Relaxed point defects in ZnGaON (Pmc21)

Each is one defect in a periodic cell, named by the atoms that it adds and removes. Nearby atoms may have rearranged, and its site needn't be the most stable one. Unless it was free, the lattice is the bulk crystal's, which may come from another functional.

Zn in place of one O atom (Ga16N16O15Zn17, charge -2), loosely relaxed in r2SCAN:
64
Lattice="-6.406 5.5924 5.1996 -6.406 5.5924 -5.1996 -6.406 -5.5924 5.1996" pbc="T T T"
O -8.032 3.647 -3.346
O -4.804 3.663 -3.305
Zn -9.546 4.815 -2.577
Zn -6.419 4.77 -2.621
O -11.21 1.971 -0.886
O -8.076 1.93 -0.746
O -4.806 1.938 -0.712
N -6.483 4.366 -0.691
O -11.21 7.505 -0.713
N -9.587 4.625 -0.623
Ga -11.211 3.77 -0.194
Zn -9.665 0.825 -0.148
Ga -4.805 3.763 -0.095
Ga -8.089 3.684 -0.037
Zn -9.589 6.476 0.015
Ga -11.212 9.305 -0.03
Zn -6.461 0.983 0.051
Zn -3.151 0.982 0.051
O -11.211 3.694 1.718
N -12.825 0.983 1.812
N -9.59 0.981 1.809
O -4.805 3.668 1.846
O -7.984 -1.947 1.854
O -14.364 3.657 1.894
O -8.059 3.657 1.893
N -6.429 1.102 2.016
N -3.179 1.103 2.016
N -12.791 6.638 1.969
N -9.629 6.637 1.971
O -4.805 -1.71 2.072
Ga -11.206 1.832 2.438
Ga -14.335 1.84 2.543
Ga -8.084 1.841 2.544
Ga -14.387 7.443 2.54
Zn -9.594 -0.821 2.58
Zn -6.471 -0.778 2.624
Ga -4.805 1.87 2.558
Zn -16.009 4.688 2.639
Zn -12.736 4.743 2.609
Zn -9.684 4.742 2.612
Zn -6.413 4.688 2.64
Ga -11.21 7.453 2.562
O -7.939 -3.665 4.458
N -9.53 -1.232 4.507
O -14.328 1.919 4.481
O -8.093 1.922 4.482
N -6.429 -0.967 4.577
N -16.018 4.486 4.582
N -6.404 4.487 4.582
N -12.865 4.771 4.58
N -9.561 4.769 4.583
Zn -11.209 1.831 4.692
Zn -6.347 -4.768 5.054
Ga -14.354 3.763 5.126
Ga -8.068 3.765 5.126
Ga -7.924 -1.912 5.165
Zn -6.428 0.886 5.212
Ga -11.215 3.98 5.219
Zn -12.915 0.521 5.344
Zn -9.508 0.515 5.343
N -9.553 0.97 7.249
N -12.869 0.968 7.25
Ga -11.212 1.93 7.45
Ga -14.439 1.85 7.743

Zn in place of one O atom (Ga16N16O15Zn17, charge +3, atomic moments summing to 0.6 μB), loosely relaxed in r2SCAN:
64
Lattice="-6.406 5.5924 5.1996 -6.406 5.5924 -5.1996 -6.406 -5.5924 5.1996" pbc="T T T"
O -8.035 3.643 -3.33
O -4.805 3.651 -3.318
Zn -6.466 4.637 -2.685
O -7.966 1.993 -0.678
O -4.804 1.958 -0.718
N -9.554 4.661 -0.666
N -6.343 4.665 -0.65
O -11.211 7.555 -0.723
O -11.209 2.009 -0.547
Ga -11.209 3.965 -0.202
Ga -7.998 3.807 -0.058
Ga -11.21 9.349 -0.052
Zn -9.483 0.828 -0.037
Zn -6.374 0.855 0.018
Zn -3.235 0.854 0.018
Ga -4.805 3.714 -0.003
Zn -12.798 6.506 0.023
Zn -9.623 6.508 0.024
Ga -11.213 2.013 1.732
O -11.21 3.83 1.743
O -7.982 -1.95 1.869
O -4.805 -1.935 1.931
O -14.409 3.671 1.865
O -8.015 3.67 1.865
O -4.805 3.661 1.898
N -12.762 1.012 2.037
N -9.662 1.013 2.041
N -6.423 1.051 1.97
N -3.188 1.052 1.97
N -12.821 6.634 1.992
N -9.6 6.634 1.993
Zn -9.55 -0.958 2.514
Ga -11.211 7.428 2.548
Zn -6.431 -0.811 2.578
Zn -3.179 -0.81 2.577
Ga -4.806 1.837 2.551
Ga -14.407 1.869 2.552
Ga -8.014 1.869 2.553
Zn -6.405 4.705 2.649
Zn -12.825 4.771 2.611
Zn -9.595 4.771 2.613
Ga -14.39 7.456 2.601
Zn -16.018 4.706 2.65
Zn -11.208 0.588 3.764
O -8.05 -3.6 4.522
N -6.459 -0.933 4.534
O -14.393 1.942 4.484
O -8.029 1.941 4.485
N -9.67 -0.929 4.55
N -12.797 4.55 4.572
N -9.623 4.548 4.574
N -15.999 4.567 4.616
N -6.42 4.566 4.615
Ga -8.014 -1.787 5.142
Ga -14.397 3.739 5.14
Ga -8.021 3.738 5.141
Zn -6.533 -4.766 5.161
Ga -11.211 3.822 5.217
Zn -13.014 0.852 5.422
Zn -9.407 0.851 5.424
N -12.815 1.025 7.32
N -9.607 1.027 7.321
Ga -14.437 1.863 7.8
Ga -11.212 1.865 7.833

Zn in place of one O atom (Ga16N16O15Zn17, charge +1, atomic moments summing to 0.7 μB), loosely relaxed in r2SCAN:
64
Lattice="-6.406 5.5924 5.1996 -6.406 5.5924 -5.1996 -6.406 -5.5924 5.1996" pbc="T T T"
O -7.988 3.67 -3.325
O -4.805 3.675 -3.304
Zn -6.414 4.791 -2.665
O -11.21 1.972 -0.745
O -7.891 2.004 -0.691
O -4.805 1.978 -0.733
N -9.582 4.606 -0.658
O -11.21 7.569 -0.728
N -6.351 4.721 -0.633
Zn -9.56 0.897 -0.103
Ga -11.21 3.798 -0.147
Ga -7.987 3.801 -0.068
Zn -6.339 0.786 0.012
Zn -3.271 0.787 0.013
Ga -4.806 3.739 -0.029
Zn -12.738 6.46 0.004
Zn -9.684 6.46 0.005
Ga -11.211 9.377 -0.043
O -11.21 3.727 1.775
O -8.029 -1.922 1.875
O -4.804 -1.937 1.893
N -12.853 1.058 1.863
N -9.564 1.057 1.86
O -14.439 3.687 1.852
O -7.983 3.687 1.851
O -4.804 3.665 1.873
N -6.391 1.028 1.961
N -3.217 1.028 1.962
N -12.804 6.614 1.973
N -9.617 6.615 1.975
Ga -11.208 1.911 2.274
Zn -9.601 -0.8 2.536
Ga -4.804 1.843 2.542
Ga -14.432 1.864 2.49
Ga -7.987 1.864 2.489
Ga -11.211 7.45 2.532
Zn -6.403 -0.846 2.569
Zn -3.206 -0.845 2.57
Zn -16.019 4.714 2.65
Zn -12.807 4.739 2.607
Zn -9.614 4.74 2.608
Ga -14.345 7.488 2.609
Zn -6.402 4.713 2.651
Zn -11.216 0.821 4.357
O -14.489 1.962 4.443
O -7.933 1.961 4.442
O -8.124 -3.588 4.512
N -6.431 -0.987 4.541
N -9.665 -0.875 4.566
N -12.769 4.499 4.566
N -9.653 4.499 4.568
N -16.013 4.586 4.6
N -6.409 4.587 4.601
Zn -6.453 -4.694 5.098
Ga -8.026 -1.789 5.132
Ga -11.212 3.516 5.123
Ga -14.413 3.772 5.135
Ga -8.009 3.772 5.135
Zn -13.254 0.865 5.473
Zn -9.172 0.863 5.468
N -12.868 1.029 7.336
N -9.553 1.03 7.332
Ga -11.211 1.857 7.719
Ga -14.481 1.896 7.812

Zn in place of one O atom (Ga16N16O15Zn17, charge -1, atomic moments summing to 0.7 μB), loosely relaxed in r2SCAN:
64
Lattice="-6.406 5.5924 5.1996 -6.406 5.5924 -5.1996 -6.406 -5.5924 5.1996" pbc="T T T"
O -8.024 3.65 -3.34
O -4.805 3.661 -3.307
Zn -9.545 4.814 -2.563
Zn -6.415 4.771 -2.627
O -11.21 1.957 -0.876
O -8.03 1.936 -0.742
O -4.805 1.96 -0.717
N -6.464 4.457 -0.673
O -11.21 7.514 -0.722
N -9.589 4.61 -0.615
Ga -11.211 3.754 -0.175
Zn -9.645 0.831 -0.145
Ga -4.805 3.78 -0.088
Zn -6.436 0.941 0.034
Zn -3.174 0.942 0.035
Ga -8.065 3.694 -0.042
Zn -12.796 6.468 0.013
Zn -9.625 6.467 0.016
Ga -11.21 9.316 -0.037
O -11.211 3.674 1.74
N -12.84 0.985 1.809
N -9.579 0.983 1.806
O -4.805 3.672 1.844
O -7.993 -1.945 1.859
O -14.378 3.659 1.886
O -8.046 3.658 1.886
N -6.418 1.083 1.996
N -3.19 1.085 1.998
N -12.793 6.624 1.972
N -9.628 6.623 1.975
O -4.805 -1.738 2.071
Ga -11.208 1.81 2.406
Ga -14.357 1.841 2.52
Ga -8.062 1.84 2.518
Ga -4.805 1.869 2.545
Ga -14.379 7.449 2.546
Zn -9.6 -0.822 2.572
Zn -6.473 -0.78 2.635
Zn -16.011 4.692 2.631
Zn -12.744 4.731 2.607
Zn -9.678 4.73 2.609
Zn -6.411 4.689 2.633
Ga -11.211 7.45 2.557
O -7.984 -3.656 4.462
N -9.552 -1.137 4.525
O -14.37 1.927 4.468
O -8.052 1.927 4.466
N -6.427 -0.982 4.584
N -16.016 4.502 4.574
N -6.405 4.502 4.577
N -12.833 4.7 4.583
N -9.589 4.701 4.587
Zn -11.211 1.79 4.677
Zn -6.368 -4.761 5.057
Ga -14.372 3.764 5.131
Ga -8.049 3.763 5.131
Ga -7.949 -1.898 5.157
Zn -9.343 0.597 5.349
Ga -11.211 3.951 5.292
Zn -13.076 0.599 5.352
N -12.868 0.978 7.247
N -9.555 0.982 7.243
Ga -11.212 1.914 7.501
Ga -14.448 1.856 7.749

Zn in place of one N atom (Ga16N15O16Zn17, charge +1), loosely relaxed in r2SCAN:
64
Lattice="-6.406 5.5924 5.1996 -6.406 5.5924 -5.1996 -6.406 -5.5924 5.1996" pbc="T T T"
O -7.9 3.716 -3.234
Zn -9.588 4.754 -2.552
Zn -6.088 4.531 -2.304
O -11.156 1.968 -0.773
O -7.99 1.959 -0.699
O -4.818 1.959 -0.711
O -11.255 7.593 -0.687
N -9.622 4.548 -0.591
N -6.4 4.58 -0.418
Zn -9.635 6.451 -0.079
Zn -9.58 0.876 0.034
Zn -6.404 0.86 0.032
Zn -3.217 0.87 0.03
Ga -11.219 3.731 -0.002
Ga -8.033 3.744 -0.004
Ga -4.76 3.741 0.031
Zn -12.805 6.441 0.037
Ga -11.174 9.38 -0.001
Zn -12.928 0.524 1.297
O -7.99 -1.922 1.79
O -4.79 -1.884 1.844
O -11.269 3.47 1.918
O -7.994 3.66 1.941
O -14.497 3.753 1.862
N -9.649 6.494 1.9
O -11.075 9.121 1.903
N -9.497 1.003 1.993
N -6.415 1.013 1.996
N -3.32 1.012 2.006
O -4.814 3.674 1.961
N -12.813 6.578 1.999
Ga -14.52 1.909 2.387
Zn -9.544 -0.865 2.616
Zn -6.397 -0.857 2.614
Ga -11.157 1.592 2.638
Ga -7.966 1.855 2.596
Ga -4.863 1.85 2.598
Zn -12.813 4.688 2.586
Zn -9.648 4.653 2.618
Zn -6.415 4.693 2.576
Zn -16.031 4.818 2.631
Ga -11.197 7.332 2.56
Ga -14.369 7.454 2.577
Zn -6.512 -4.512 4.255
O -8.217 -3.526 4.299
O -14.396 1.948 4.401
O -11.227 1.94 4.543
O -7.958 2.01 4.524
N -9.631 -0.965 4.592
N -6.398 -1.027 4.588
N -16.018 4.611 4.578
N -12.798 4.604 4.554
N -9.586 4.591 4.59
N -6.389 4.74 4.795
Ga -8.029 -1.792 5.129
Ga -14.402 3.778 5.058
Ga -11.208 3.789 5.107
Zn -9.567 0.89 5.214
Ga -8.006 3.795 5.223
Zn -12.836 0.897 5.254
N -9.564 1.079 7.166
N -12.823 1.066 7.317
Ga -14.559 1.896 7.574
Ga -11.127 1.939 7.664

Zn in place of one N atom (Ga16N15O16Zn17, charge +3), loosely relaxed in r2SCAN:
64
Lattice="-6.406 5.5924 5.1996 -6.406 5.5924 -5.1996 -6.406 -5.5924 5.1996" pbc="T T T"
O -8.02 3.629 -3.283
O -4.787 3.627 -3.282
Zn -9.616 4.739 -2.555
Zn -6.403 4.148 -2.304
O -11.136 2.004 -0.784
O -8.006 1.964 -0.707
O -4.802 1.964 -0.706
O -11.235 7.586 -0.714
N -9.606 4.598 -0.598
N -6.403 4.584 -0.472
Ga -11.213 3.792 -0.058
Zn -9.6 0.875 0.003
Zn -6.404 0.876 0.017
Zn -3.208 0.874 0.003
Ga -8.052 3.75 0.006
Ga -4.755 3.75 0.007
Zn -12.811 6.459 0.019
Zn -9.643 6.468 -0.018
Ga -11.171 9.355 -0.02
Zn -12.813 0.394 1.29
O -8.017 -1.89 1.844
O -4.793 -1.891 1.843
O -14.391 3.644 1.881
O -11.232 3.644 1.88
O -8.006 3.645 1.936
O -4.803 3.644 1.936
N -9.623 6.587 1.941
N -9.625 1.006 1.982
N -6.404 1.012 1.982
N -3.183 1.006 1.982
N -12.81 6.629 1.984
Zn -6.404 4.66 2.517
Zn -9.6 -0.853 2.644
Zn -6.405 -0.852 2.616
Ga -7.994 1.825 2.567
Ga -4.814 1.825 2.568
Ga -14.492 1.92 2.615
Ga -11.128 1.919 2.613
Zn -16.016 4.745 2.619
Zn -9.605 4.744 2.618
Zn -12.811 4.764 2.602
Ga -14.425 7.371 2.568
Ga -11.194 7.37 2.569
O -8.078 -3.589 4.417
O -14.376 1.962 4.5
O -11.245 1.961 4.498
O -7.98 1.994 4.484
N -9.608 -0.993 4.601
N -6.405 -1 4.581
N -16.02 4.6 4.578
N -12.81 4.617 4.557
N -9.6 4.6 4.577
N -6.405 4.744 4.866
Ga -8.003 -1.801 5.142
Ga -14.4 3.819 5.122
Ga -11.221 3.817 5.121
Zn -9.572 0.876 5.181
Ga -8.044 3.762 5.179
Zn -12.81 0.877 5.266
N -9.59 0.994 7.14
N -12.81 1.049 7.305
Ga -14.512 1.929 7.64
Ga -11.108 1.928 7.64
Zn -12.809 1.015 9.392

Zn in place of one N atom (Ga16N15O16Zn17, charge +5), loosely relaxed in r2SCAN:
64
Lattice="-6.406 5.5924 5.1996 -6.406 5.5924 -5.1996 -6.406 -5.5924 5.1996" pbc="T T T"
O -8.018 3.622 -3.336
O -4.794 3.622 -3.337
Zn -9.559 4.73 -2.617
Zn -6.406 4.313 -2.497
O -11.266 1.986 -0.664
O -8.027 1.95 -0.72
O -4.785 1.95 -0.72
N -9.52 4.656 -0.651
O -11.173 7.485 -0.737
N -6.405 4.609 -0.61
Ga -11.095 3.909 -0.175
Ga -8.003 3.736 -0.06
Ga -4.807 3.736 -0.06
Ga -11.186 9.277 -0.058
Zn -9.612 0.862 -0.018
Zn -6.406 0.902 -0.005
Zn -3.199 0.863 -0.018
Zn -12.811 6.469 0.016
Zn -9.615 6.464 0.077
Zn -12.812 2.457 0.816
O -14.232 3.485 1.809
O -11.392 3.485 1.81
O -8.012 -1.897 1.913
O -4.799 -1.897 1.914
N -9.589 0.989 1.947
N -3.222 0.989 1.948
O -8.047 3.609 1.859
O -4.764 3.608 1.858
N -6.406 0.974 1.957
N -12.812 6.621 1.973
N -9.595 6.618 2.015
Ga -7.951 1.794 2.542
Ga -4.862 1.794 2.541
Zn -6.406 4.555 2.497
Zn -9.658 -0.863 2.582
Zn -6.406 -0.852 2.639
Ga -14.417 7.394 2.563
Ga -11.207 7.395 2.563
Zn -12.812 4.818 2.678
Zn -9.452 4.817 2.671
Ga -14.894 2.076 2.829
Ga -10.73 2.075 2.828
O -7.951 -3.606 4.535
N -9.697 -0.935 4.547
O -8.044 1.894 4.463
N -6.405 4.405 4.539
N -6.405 -1.036 4.622
O -14.38 1.986 4.572
O -11.245 1.986 4.571
N -16.016 4.556 4.584
N -12.811 4.622 4.598
N -9.606 4.557 4.585
Ga -8.123 -1.682 5.023
Ga -8.03 3.686 5.142
Ga -14.388 3.848 5.206
Ga -11.234 3.848 5.207
Zn -12.812 0.844 5.289
Zn -9.603 0.872 5.276
N -9.623 1.026 7.214
N -12.812 0.985 7.326
Ga -14.438 1.911 7.7
Ga -11.187 1.911 7.701
Zn -9.765 -0.776 7.87
Zn -12.812 0.661 9.538

Zn in place of one N atom (Ga16N15O16Zn17, charge -1, atomic moments summing to 1.3 μB), loosely relaxed in r2SCAN:
64
Lattice="-6.406 5.5924 5.1996 -6.406 5.5924 -5.1996 -6.406 -5.5924 5.1996" pbc="T T T"
O -8.009 3.59 -3.289
Zn -9.558 4.766 -2.579
Zn -6.291 4.539 -2.429
O -11.127 1.989 -0.831
O -8.003 1.927 -0.711
O -4.804 1.93 -0.721
O -11.238 7.548 -0.681
N -9.612 4.554 -0.62
N -6.401 4.551 -0.476
Zn -6.401 0.866 0.025
Ga -11.208 3.729 -0.021
Ga -8.035 3.727 -0.04
Ga -4.761 3.73 -0.036
Zn -9.638 6.432 -0.04
Ga -11.218 9.371 -0.022
Zn -9.642 0.89 0.065
Zn -3.154 0.892 0.064
Zn -12.811 6.435 0.052
Zn -12.844 0.825 1.544
O -7.994 -1.891 1.834
O -4.8 -1.871 1.865
O -8.02 3.644 1.885
O -4.787 3.647 1.886
O -11.15 3.66 1.91
O -14.528 3.792 1.894
N -9.62 6.546 1.923
O -11.123 9.125 1.888
N -9.472 1.026 2.017
N -6.41 1.013 1.99
N -3.339 1.033 2.025
N -12.813 6.565 2.015
Ga -14.551 1.93 2.507
Zn -6.407 4.681 2.471
Zn -9.616 -0.843 2.605
Zn -6.403 -0.846 2.641
Ga -11.095 1.773 2.635
Ga -7.947 1.864 2.601
Ga -4.874 1.862 2.6
Zn -12.808 4.666 2.594
Zn -9.58 4.724 2.645
Ga -11.195 7.344 2.554
Ga -14.409 7.387 2.564
Zn -16.083 4.795 2.658
O -8.16 -3.563 4.302
Zn -6.461 -4.682 4.46
O -14.447 1.976 4.513
O -7.981 1.959 4.525
N -6.397 4.507 4.466
N -9.606 -1.008 4.572
N -6.402 -1.027 4.607
O -11.166 1.975 4.592
N -16.035 4.615 4.61
N -12.801 4.598 4.57
N -9.576 4.612 4.612
Ga -14.416 3.803 5.111
Ga -11.193 3.811 5.14
Ga -8.013 -1.849 5.159
Zn -9.568 0.843 5.209
Zn -12.815 0.892 5.182
Ga -7.981 3.784 5.191
N -9.603 1.026 7.16
N -12.815 1.055 7.253
Ga -14.494 1.9 7.599
Ga -11.157 1.923 7.646

Zn in place of one N atom (Ga16N15O16Zn17, charge -3), loosely relaxed in r2SCAN:
64
Lattice="-6.406 5.5924 5.1996 -6.406 5.5924 -5.1996 -6.406 -5.5924 5.1996" pbc="T T T"
Zn -9.512 4.795 -2.601
Zn -6.405 4.433 -2.503
O -11.156 1.993 -0.887
O -8.026 1.9 -0.719
O -4.783 1.9 -0.721
O -11.242 7.53 -0.677
N -9.608 4.555 -0.644
N -6.404 4.478 -0.502
Zn -6.404 0.869 0.017
Ga -11.21 3.726 -0.048
Ga -8.041 3.713 -0.048
Ga -4.766 3.712 -0.048
Zn -9.639 6.416 -0.003
Ga -11.253 9.374 -0.029
Zn -9.707 0.91 0.075
Zn -3.104 0.91 0.074
Zn -12.811 6.435 0.069
O -8.011 -1.86 1.88
O -4.798 -1.859 1.881
Zn -12.811 0.873 1.855
O -8.018 3.648 1.875
O -4.79 3.648 1.875
O -14.553 3.819 1.876
O -11.071 3.815 1.875
O -14.502 9.072 1.861
O -11.12 9.073 1.863
N -6.404 1.017 1.982
N -9.454 1.063 2.016
N -3.356 1.064 2.015
N -12.81 6.535 2.036
N -9.58 6.571 1.953
Zn -6.404 4.771 2.408
Zn -9.701 -0.799 2.598
Zn -6.405 -0.838 2.643
Ga -14.566 1.934 2.58
Ga -11.057 1.928 2.588
Ga -7.926 1.876 2.601
Ga -4.884 1.877 2.602
Zn -12.81 4.604 2.598
Ga -14.438 7.318 2.561
Ga -11.181 7.317 2.559
Zn -9.516 4.767 2.67
O -8.063 -3.598 4.311
N -6.404 4.462 4.348
O -7.972 1.937 4.523
N -9.606 -1.037 4.556
N -6.405 -1.015 4.606
O -14.551 2.025 4.598
O -11.065 2.025 4.605
N -16.059 4.633 4.631
N -12.809 4.59 4.588
N -9.56 4.633 4.629
Zn -6.408 -4.767 4.831
Zn -12.807 0.897 4.942
Ga -8.005 -1.867 5.152
Zn -9.572 0.822 5.2
Ga -14.439 3.826 5.163
Ga -11.178 3.826 5.165
Ga -7.96 3.781 5.169
N -12.81 1.072 7.032
N -9.634 0.981 7.155
Ga -14.418 1.893 7.602
Ga -11.203 1.893 7.603
Zn -9.7 -0.822 7.872

Zn in place of one N atom (Ga16N15O16Zn17, charge +2, atomic moments summing to 0.7 μB), loosely relaxed in r2SCAN:
64
Lattice="-6.406 5.5924 5.1996 -6.406 5.5924 -5.1996 -6.406 -5.5924 5.1996" pbc="T T T"
O -8.069 3.579 -3.282
O -4.826 3.648 -3.256
Zn -9.636 4.743 -2.57
Zn -6.491 4.248 -2.33
O -11.094 2.023 -0.82
O -7.996 1.966 -0.71
O -4.813 1.965 -0.707
O -11.256 7.605 -0.691
N -9.598 4.61 -0.605
N -6.403 4.597 -0.47
Ga -11.199 3.796 -0.056
Zn -9.59 0.875 0.025
Zn -6.404 0.867 0.026
Zn -3.221 0.875 0.022
Ga -8.046 3.754 0.005
Ga -4.765 3.751 -0.002
Zn -12.813 6.451 0.028
Zn -9.649 6.48 -0.016
Ga -11.188 9.38 0.004
Zn -12.777 0.488 1.333
O -8.017 -1.894 1.839
O -4.803 -1.905 1.823
O -14.387 3.578 1.894
O -11.185 3.666 1.876
O -7.991 3.668 1.939
O -4.816 3.664 1.935
N -9.634 6.608 1.945
N -9.518 1.009 1.997
N -6.401 1.014 1.989
N -3.289 1.009 1.988
N -12.81 6.595 1.993
Ga -11.104 1.866 2.516
Zn -6.401 4.689 2.52
Zn -6.406 -0.854 2.612
Zn -9.597 -0.844 2.646
Ga -14.501 1.774 2.589
Ga -7.957 1.85 2.587
Ga -4.844 1.851 2.587
Zn -15.994 4.707 2.62
Zn -12.808 4.717 2.599
Zn -9.606 4.759 2.62
Ga -14.426 7.344 2.567
Ga -11.214 7.387 2.571
O -8.072 -3.6 4.418
O -14.397 1.953 4.505
O -11.224 1.956 4.46
O -7.963 2.009 4.504
N -9.603 -1.009 4.605
N -6.406 -1.012 4.584
N -16.028 4.602 4.585
N -12.813 4.608 4.561
N -9.597 4.607 4.576
N -6.409 4.761 4.876
Ga -14.408 3.8 5.108
Ga -11.214 3.797 5.094
Ga -8.002 -1.82 5.164
Zn -12.804 0.903 5.243
Zn -9.572 0.877 5.158
Ga -8.038 3.786 5.194
N -9.585 0.957 7.127
N -12.807 1.062 7.305
Ga -14.51 1.93 7.647
Ga -11.092 1.918 7.619
Zn -12.777 1.03 9.42

Zn in place of one N atom (Ga16N15O16Zn17, charge +4, atomic moments summing to 0.7 μB), loosely relaxed in r2SCAN:
64
Lattice="-6.406 5.5924 5.1996 -6.406 5.5924 -5.1996 -6.406 -5.5924 5.1996" pbc="T T T"
O -8.019 3.649 -3.33
O -4.793 3.649 -3.331
Zn -6.406 4.429 -2.533
O -11.249 1.987 -0.676
O -8.019 1.96 -0.726
O -4.793 1.96 -0.726
O -11.176 7.515 -0.735
N -9.565 4.631 -0.639
N -6.405 4.621 -0.62
Ga -8.013 3.753 -0.069
Ga -4.798 3.753 -0.07
Ga -11.158 3.871 -0.145
Ga -11.182 9.308 -0.059
Zn -9.605 0.87 -0.016
Zn -6.406 0.898 -0.004
Zn -3.206 0.871 -0.016
Zn -9.633 6.457 0.056
Zn -12.811 2.211 1.11
O -14.299 3.561 1.832
O -11.324 3.561 1.834
O -8.003 -1.916 1.89
O -4.809 -1.916 1.89
O -8.045 3.632 1.853
O -4.767 3.632 1.853
N -9.578 0.984 1.956
N -6.406 1.007 1.959
N -3.233 0.983 1.956
N -12.812 6.64 1.962
N -9.61 6.609 2.005
Ga -7.968 1.83 2.546
Ga -4.844 1.829 2.545
Zn -6.406 4.574 2.514
Zn -9.614 -0.873 2.595
Zn -3.198 -0.873 2.596
Zn -6.406 -0.84 2.613
Zn -9.548 4.769 2.638
Ga -14.413 7.417 2.554
Ga -11.211 7.417 2.554
Zn -12.812 4.832 2.661
Ga -14.722 1.932 2.763
Ga -10.903 1.931 2.763
O -7.968 -3.606 4.524
O -8.042 1.923 4.465
N -6.405 4.437 4.545
N -9.652 -0.961 4.56
N -6.405 -0.988 4.588
O -14.391 1.964 4.569
O -11.234 1.965 4.569
N -16.013 4.578 4.579
N -12.811 4.613 4.587
N -9.609 4.578 4.58
Ga -8.059 -1.721 5.054
Ga -8.034 3.716 5.141
Zn -6.406 0.9 5.2
Ga -14.397 3.829 5.177
Ga -11.225 3.829 5.177
Zn -12.812 0.848 5.317
Zn -9.585 0.865 5.256
N -9.607 1.016 7.204
N -12.812 0.989 7.338
Ga -14.449 1.895 7.705
Ga -11.175 1.895 7.705
Zn -9.669 -0.824 7.837
Zn -12.811 0.711 9.585

Zn in place of one N atom (Ga16N15O16Zn17, charge -2, atomic moments summing to 0.7 μB), loosely relaxed in r2SCAN:
64
Lattice="-6.406 5.5924 5.1996 -6.406 5.5924 -5.1996 -6.406 -5.5924 5.1996" pbc="T T T"
Zn -9.562 4.787 -2.598
Zn -6.366 4.391 -2.514
O -11.171 1.978 -0.859
O -8.011 1.927 -0.722
O -4.798 1.928 -0.725
O -11.238 7.529 -0.686
N -6.406 4.533 -0.557
N -9.616 4.557 -0.64
Ga -8.035 3.736 -0.058
Ga -4.773 3.738 -0.059
Ga -11.234 9.364 -0.055
Zn -6.404 0.871 0.016
Ga -11.211 3.721 -0.047
Zn -9.652 6.416 0.002
Zn -9.685 0.909 0.058
Zn -3.124 0.908 0.06
Zn -12.811 6.434 0.058
Zn -12.814 0.875 1.841
O -8.003 -1.878 1.879
O -4.801 -1.87 1.885
O -11.117 3.723 1.883
O -8.01 3.661 1.861
O -4.799 3.663 1.86
O -14.529 3.779 1.872
O -14.45 9.138 1.867
O -11.137 9.114 1.857
N -6.401 1.01 1.979
N -9.426 1.05 1.995
N -3.369 1.053 2.001
N -12.811 6.558 2.023
N -9.598 6.566 1.959
Zn -6.405 4.771 2.444
Zn -9.644 -0.811 2.592
Zn -6.404 -0.839 2.649
Ga -14.606 1.919 2.607
Ga -11.004 1.858 2.645
Ga -7.913 1.885 2.592
Ga -4.888 1.884 2.59
Zn -12.814 4.637 2.599
Ga -11.186 7.335 2.558
Ga -14.43 7.351 2.561
Zn -9.554 4.743 2.65
O -8.064 -3.607 4.326
N -6.406 4.453 4.382
O -7.981 1.936 4.518
N -9.602 -1.027 4.553
N -6.405 -1.021 4.612
O -14.551 2.02 4.609
O -11.069 2.02 4.621
N -16.049 4.631 4.615
N -12.81 4.593 4.581
N -9.572 4.629 4.615
Zn -6.421 -4.78 4.828
Zn -12.813 0.929 4.994
Ga -8.009 -1.867 5.145
Ga -7.981 3.77 5.148
Zn -9.562 0.821 5.22
Ga -14.434 3.828 5.162
Ga -11.187 3.831 5.167
N -12.811 1.064 7.06
N -9.619 1.001 7.169
Ga -14.428 1.88 7.613
Ga -11.203 1.889 7.623
Zn -9.676 -0.822 7.854

Zn in place of one Ga atom (Ga15N16O16Zn17, charge -1), loosely relaxed in r2SCAN:
64
Lattice="-6.406 5.5924 5.1996 -6.406 5.5924 -5.1996 -6.406 -5.5924 5.1996" pbc="T T T"
O -8.023 3.637 -3.34
O -4.806 3.644 -3.333
Zn -6.41 4.75 -2.597
O -11.21 1.947 -0.74
O -7.996 1.949 -0.742
O -4.803 1.945 -0.738
O -11.209 7.539 -0.726
N -9.605 4.579 -0.639
N -6.406 4.572 -0.624
Ga -11.21 3.758 -0.057
Ga -8.009 3.755 -0.069
Ga -4.804 3.755 -0.072
Ga -11.21 9.353 -0.064
Zn -12.813 0.857 0.012
Zn -9.608 0.857 0.012
Zn -6.405 0.858 0.003
Zn -3.203 0.857 0.004
Zn -12.812 6.447 0.002
Zn -9.606 6.447 0.003
O -11.209 3.739 1.836
O -7.995 -1.955 1.858
O -4.805 -1.936 1.875
N -12.878 0.982 1.95
N -9.542 0.982 1.949
O -14.422 3.654 1.862
O -7.998 3.652 1.863
O -4.803 3.654 1.862
N -6.386 1.023 1.972
N -3.22 1.024 1.972
N -12.812 6.609 1.972
N -9.607 6.609 1.973
Ga -14.416 1.831 2.525
Zn -11.21 1.812 2.526
Ga -8.002 1.829 2.525
Ga -4.804 1.849 2.539
Ga -14.413 7.427 2.529
Ga -11.209 7.428 2.527
Zn -6.407 -0.852 2.593
Zn -3.203 -0.852 2.594
Zn -9.604 -0.842 2.602
Zn -12.792 4.719 2.593
Zn -9.627 4.719 2.595
Zn -6.407 4.735 2.597
O -8.019 -3.645 4.457
O -14.424 1.945 4.468
O -7.996 1.945 4.469
N -9.607 -1.021 4.575
N -6.408 -1.013 4.56
O -11.209 1.932 4.575
N -16.016 4.571 4.563
N -12.81 4.582 4.573
N -9.61 4.58 4.574
N -6.404 4.572 4.563
Ga -8.003 -1.839 5.13
Ga -11.211 3.734 5.128
Ga -14.411 3.756 5.127
Ga -8.007 3.756 5.127
Zn -12.799 0.867 5.191
Zn -9.62 0.865 5.19
N -12.813 1.012 7.176
N -9.606 1.013 7.176
Ga -14.411 1.835 7.728
Ga -11.21 1.841 7.728
Zn -9.607 -0.856 7.797
